Relaxed crystal structures

La2CuO4 (Cmce), relaxed in r2SCAN+U+rVV10:
{"group": "Cmce", "cell": {"a": 5.325, "b": 13.073, "c": 5.434}, "sites": [["La", "8f", 0, 0.1388, 0.49], ["Cu", "4a", 0, 0, 0], ["O", "8e", 0.25, 0.4903, 0.25], ["O", "8f", 0, 0.1848, 0.0481]]}

CuReO4 (Fd-3m), relaxed in r2SCAN+U+rVV10:
{"group": "Fd-3m", "origin": 2, "cell": {"a": 8.637}, "sites": [["Cu", "8a", 0.125, 0.125, 0.125], ["Re", "8b", 0.375, 0.375, 0.375], ["O", "32e", 0.259, 0.259, 0.259]]}

CuTcO4 (Fd-3m), relaxed in r2SCAN+U+rVV10:
{"group": "Fd-3m", "origin": 2, "cell": {"a": 8.56}, "sites": [["Cu", "8a", 0.125, 0.125, 0.125], ["Tc", "8b", 0.375, 0.375, 0.375], ["O", "32e", 0.2587, 0.2587, 0.2587]]}

CuReO4 (P-43m), relaxed in r2SCAN+U+rVV10:
{"group": "P-43m", "cell": {"a": 4.301}, "sites": [["Cu", "1a", 0, 0, 0], ["Re", "1b", 0.5, 0.5, 0.5], ["O", "4e", 0.2673, 0.2673, 0.2673]]}

CuTcO4 (P63mc), relaxed in r2SCAN+U+rVV10:
{"group": "P6_3mc", "cell": {"a": 6.137, "c": 9.715}, "sites": [["Cu", "2b", "1/3", "2/3", 0], ["Cu", "2b", "1/3", "2/3", 0.2826], ["Tc", "2b", "1/3", "2/3", 0.6174], ["Tc", "2a", 0, 0, 0.259], ["O", "2b", "1/3", "2/3", 0.7945], ["O", "2a", 0, 0, 0.085], ["O", "6c", 0.5123, 0.4877, 0.0619], ["O", "6c", 0.1547, 0.8453, 0.3146]]}

CuTcO4 (Cmcm), relaxed in r2SCAN+U+rVV10:
{"group": "Cmcm", "cell": {"a": 5.836, "b": 8.32, "c": 6.375}, "sites": [["Cu", "4a", 0, 0, 0], ["Tc", "4c", 0, 0.359, 0.25], ["O", "8f", 0, 0.2386, 0.0296], ["O", "8g", 0.2452, 0.4782, 0.25]]}

CuTcO4 (P-43m), relaxed in r2SCAN+U+rVV10:
{"group": "P-43m", "cell": {"a": 4.269}, "sites": [["Cu", "1a", 0, 0, 0], ["Tc", "1b", 0.5, 0.5, 0.5], ["O", "4e", 0.267, 0.267, 0.267]]}
